Relaxed point defects in Ti4MoC5 (R-3m)

Each is one defect in a periodic cell, named by the atoms that it adds and removes. Nearby atoms may have rearranged, and its site needn't be the most stable one. Unless it was free, the lattice is the bulk crystal's, which may come from another functional.

Pd in place of one Ti atom (C45Mo9PdTi35), relaxed in r2SCAN:
90
Lattice="4.5838 7.9393 0 -9.1676 0 0 -13.7513 -9.7036 12.5527" pbc="T T T"
Mo -6.106 0.001 0
Mo -3.056 0.001 0
Mo -4.58 2.64 0.01
Mo -6.109 5.302 0.006
Mo -3.053 5.301 0.006
Mo 0.003 5.292 0.005
C -7.638 0.883 1.264
C -4.581 0.884 1.269
C -1.524 0.883 1.264
C -6.107 3.531 1.265
C -3.055 3.531 1.265
C 0.003 3.53 1.268
C -4.581 6.177 1.267
C -1.526 6.176 1.268
C 1.531 6.176 1.268
Ti -10.694 -0.881 2.53
Ti -7.636 -0.881 2.53
Ti -4.581 -0.874 2.518
Ti -9.165 1.767 2.53
Ti -6.108 1.766 2.531
Ti -3.054 1.766 2.531
Ti -7.632 4.409 2.521
Ti -4.581 4.411 2.532
Ti -1.53 4.409 2.521
C -10.693 -2.647 3.763
C -7.637 -2.647 3.763
C -4.581 -2.645 3.78
C -9.165 0.001 3.774
C -6.108 0.003 3.762
C -3.054 0.003 3.762
C -7.635 2.649 3.762
C -4.581 2.648 3.766
C -1.527 2.649 3.762
Ti -12.221 -1.762 5.031
Ti -9.165 -1.761 5.034
Ti -6.109 -1.762 5.03
Ti -10.692 0.884 5.032
Ti -7.637 0.884 5.032
Ti -4.581 0.884 5.032
Ti -9.165 3.53 5.031
Ti -6.109 3.53 5.031
Ti -3.053 3.53 5.031
C -15.277 -3.527 6.279
C -12.22 -3.527 6.279
C -9.165 -3.516 6.282
C -13.749 -0.88 6.277
C -10.714 -0.892 6.257
C -7.615 -0.892 6.257
C -12.212 1.76 6.282
C -9.165 1.79 6.257
C -6.118 1.76 6.282
Ti -15.274 -5.294 7.524
Ti -12.223 -5.294 7.524
Ti -9.165 -5.291 7.525
Ti -13.749 -2.645 7.522
Ti -10.691 -2.642 7.523
Ti -7.638 -2.642 7.523
Ti -12.215 0.001 7.525
Pd -9.165 0.001 7.522
Ti -6.114 0.001 7.525
C -16.806 -4.41 8.79
C -13.748 -4.42 8.786
C -10.691 -4.41 8.79
C -15.284 -1.757 8.786
C -12.213 -1.757 8.786
C -9.165 -1.783 8.808
C -13.748 0.885 8.791
C -10.711 0.894 8.808
C -7.618 0.894 8.808
Ti -16.807 -6.172 10.025
Ti -13.749 -6.174 10.026
Ti -10.69 -6.172 10.026
Ti -15.276 -3.527 10.028
Ti -12.221 -3.527 10.028
Ti -9.165 -3.529 10.021
Ti -13.749 -0.882 10.024
Ti -10.693 -0.882 10.029
Ti -7.636 -0.882 10.029
C -19.857 -7.938 11.292
C -16.807 -7.938 11.291
C -13.749 -7.937 11.278
C -18.332 -5.291 11.274
C -15.278 -5.289 11.291
C -12.219 -5.289 11.291
C -16.803 -2.648 11.289
C -13.749 -2.645 11.287
C -10.694 -2.648 11.289
Mo -13.748 -9.702 12.55
Mo -15.268 -7.056 12.55
Mo -12.229 -7.056 12.551

Pd in place of one Mo atom (C45Mo8PdTi36), relaxed in r2SCAN:
90
Lattice="4.5838 7.9393 0 -9.1676 0 0 -13.7513 -9.7036 12.5527" pbc="T T T"
Pd -9.165 0.002 0.001
Mo -6.033 0.002 0.001
Mo -3.127 0 0.001
Mo -4.581 2.647 0.012
Mo -7.601 2.71 0.003
Mo -1.56 2.71 0.002
Mo -3.017 5.233 -0.001
Mo 3.023 5.235 0
C -7.619 0.894 1.231
C -1.543 0.894 1.231
C -4.581 6.156 1.232
C -4.581 0.893 1.307
C -6.101 3.526 1.305
C -3.061 3.526 1.305
C 0.003 3.531 1.26
C -1.524 6.176 1.26
C 1.53 6.176 1.26
Ti -10.688 -0.878 2.498
Ti -7.641 -0.879 2.497
Ti -4.581 -0.875 2.54
Ti -9.165 1.761 2.498
Ti -6.095 1.774 2.538
Ti -3.067 1.774 2.537
Ti -7.631 4.41 2.539
Ti -4.581 4.398 2.538
Ti -1.531 4.409 2.539
C -9.165 0.002 3.736
C -10.692 -2.642 3.765
C -7.637 -2.642 3.765
C -4.581 -2.644 3.763
C -6.112 0.001 3.764
C -3.05 0.001 3.764
C -7.639 2.646 3.762
C -4.581 2.648 3.774
C -1.523 2.646 3.763
Ti -12.216 -1.761 5.03
Ti -9.165 -1.763 5.026
Ti -6.113 -1.761 5.029
Ti -10.692 0.882 5.018
Ti -7.638 0.882 5.018
Ti -4.581 0.88 5.042
Ti -9.165 3.528 5.027
Ti -6.111 3.534 5.044
Ti -3.051 3.534 5.044
C -12.219 -3.527 6.276
C -9.165 -3.524 6.281
C -6.11 -3.527 6.276
C -13.749 -0.881 6.277
C -10.69 -0.881 6.277
C -7.64 -0.881 6.277
C -12.22 1.766 6.279
C -9.165 1.763 6.273
C -6.11 1.766 6.279
Ti -15.278 -5.295 7.511
Ti -12.219 -5.295 7.511
Ti -9.165 -5.289 7.527
Ti -13.749 -2.642 7.513
Ti -10.692 -2.643 7.537
Ti -7.638 -2.643 7.537
Ti -12.216 0 7.525
Ti -9.165 0.002 7.529
Ti -6.113 0 7.525
C -16.807 -4.407 8.792
C -13.749 -4.41 8.78
C -10.691 -4.407 8.792
C -15.28 -1.762 8.791
C -12.218 -1.762 8.791
C -9.165 -1.763 8.819
C -13.749 0.883 8.792
C -10.692 0.881 8.79
C -7.638 0.881 8.79
Ti -16.799 -6.171 10.015
Ti -13.749 -6.159 10.016
Ti -10.698 -6.171 10.015
Ti -15.263 -3.535 10.017
Ti -12.235 -3.536 10.017
Ti -13.749 -0.886 10.015
Ti -9.165 -3.522 10.056
Ti -10.689 -0.883 10.057
Ti -7.641 -0.883 10.057
C -15.268 -5.287 11.249
C -12.229 -5.288 11.249
C -13.749 -2.654 11.247
C -19.86 -7.937 11.295
C -16.805 -7.937 11.295
C -13.749 -7.918 11.323
C -18.332 -5.292 11.295
C -16.787 -2.655 11.324
C -10.711 -2.655 11.324
Mo -13.749 -4.408 12.541

Pd in place of one C atom (C44Mo9PdTi36), relaxed in r2SCAN:
90
Lattice="4.5838 7.9393 0 -9.1676 0 0 -13.7513 -9.7036 12.5527" pbc="T T T"
Mo -7.443 2.76 0.148
Mo -1.719 2.76 0.148
Mo -4.581 7.718 0.148
C -7.635 0.882 1.297
C -4.581 0.878 1.256
C -1.528 0.882 1.296
C -6.079 3.547 1.319
C -3.083 3.547 1.319
C 0.003 3.532 1.296
C -4.581 6.142 1.322
C -1.52 6.18 1.256
C 1.526 6.18 1.256
Ti -4.581 -0.881 2.47
Ti -9.165 1.766 2.491
Ti -4.581 4.413 2.528
Ti -10.707 -0.878 2.584
Ti -7.623 -0.878 2.584
Ti -6.107 1.75 2.588
Ti -3.055 1.75 2.588
Ti -7.648 4.42 2.587
Ti -1.514 4.42 2.587
C -10.704 -2.639 3.779
C -7.626 -2.639 3.779
C -4.581 -2.649 3.762
C -9.165 -0.007 3.786
C -6.112 0.003 3.765
C -3.05 0.003 3.765
C -4.581 2.634 3.783
C -7.629 2.652 3.782
C -1.533 2.651 3.782
Ti -12.22 -1.759 5.029
Ti -9.165 -1.76 5.04
Ti -6.11 -1.759 5.029
Ti -10.684 0.885 5.039
Ti -7.646 0.885 5.039
Ti -4.581 0.885 5.029
Ti -9.165 3.518 5.036
Ti -6.104 3.527 5.034
Ti -3.058 3.527 5.035
C -12.219 -3.528 6.273
C -9.165 -3.527 6.271
C -6.11 -3.528 6.273
C -10.696 -0.882 6.267
C -7.634 -0.882 6.267
C -4.581 -0.877 6.263
C -12.221 1.766 6.277
C -9.165 1.768 6.258
C -6.109 1.766 6.277
Ti -15.302 -5.285 7.49
Ti -12.195 -5.286 7.49
Ti -9.165 -5.294 7.542
Ti -10.687 -2.665 7.489
Ti -7.642 -2.665 7.489
Ti -13.748 -2.647 7.477
Ti -12.235 0.019 7.487
Ti -9.165 -0.001 7.532
Ti -6.095 0.019 7.487
C -16.81 -4.411 8.78
C -13.749 -4.373 8.762
C -10.687 -4.411 8.78
C -15.245 -1.78 8.763
C -12.252 -1.78 8.762
C -9.165 -1.772 8.763
C -13.749 0.889 8.78
C -10.701 0.889 8.761
C -7.629 0.889 8.762
Ti -13.748 -5.999 9.867
Ti -10.845 -0.968 9.868
Ti -7.485 -0.968 9.868
Ti -16.798 -6.177 10.034
Ti -10.699 -6.177 10.034
Ti -15.28 -3.529 10.028
Ti -12.217 -3.529 10.028
Ti -9.165 -3.519 10.03
Ti -13.748 -0.874 10.024
Pd -13.749 -7.938 11.245
C -19.861 -7.929 11.277
C -16.803 -7.929 11.276
C -18.332 -5.291 11.309
C -15.283 -5.297 11.277
C -12.214 -5.296 11.277
C -16.813 -2.646 11.277
C -13.749 -2.645 11.339
C -10.684 -2.646 11.277
Mo -19.971 -9.635 12.541
Mo -16.694 -9.636 12.541
Mo -18.332 -7.15 12.55
Mo -13.748 -4.54 12.541
Mo -16.724 -4.361 12.549
Mo -10.773 -4.36 12.549
